Relaxed structures: Y4As2Te3

In Y4As2Te3, every As atom was replaced by P or Sb. Each began in the structure of Y4As2Te3, and the atoms and the lattice relaxed within its symmetry.

Y4As2Te3 (P-43m), unstable to distortion according to a learned potential, relaxed in PBE (VASP):
{"group": "P-43m", "cell": {"a": 7.005}, "sites": [["As", "1a", 0, 0, 0], ["As", "1b", 0.5, 0.5, 0.5], ["Te", "3d", 0, 0, 0.5], ["Y", "4e", 0.2372, 0.2372, 0.2372]]}

Y4P2Te3 (P-43m), unstable to distortion according to a learned potential, relaxed in PBE (VASP):
{"group": "P-43m", "cell": {"a": 6.934}, "sites": [["P", "1a", 0, 0, 0], ["P", "1b", 0.5, 0.5, 0.5], ["Te", "3d", 0, 0, 0.5], ["Y", "4e", 0.2367, 0.2367, 0.2367]]}

Y4Sb2Te3 (P-43m), held on the lattice of Y4As2Te3, relaxed in r2SCAN (our DFT code):
{"group": "P-43m", "cell": {"a": 7.002}, "sites": [["Sb", "1a", 0, 0, 0], ["Sb", "1b", 0.5, 0.5, 0.5], ["Te", "3d", 0, 0, 0.5], ["Y", "4e", 0.2453, 0.2453, 0.2453]]}

Y4Sb2Te3 (P-43m), held on the lattice of Y4As2Te3, relaxed in PBE (VASP):
{"group": "P-43m", "cell": {"a": 7.005}, "sites": [["Sb", "1a", 0, 0, 0], ["Sb", "1b", 0.5, 0.5, 0.5], ["Te", "3d", 0, 0, 0.5], ["Y", "4e", 0.2475, 0.2475, 0.2475]]}
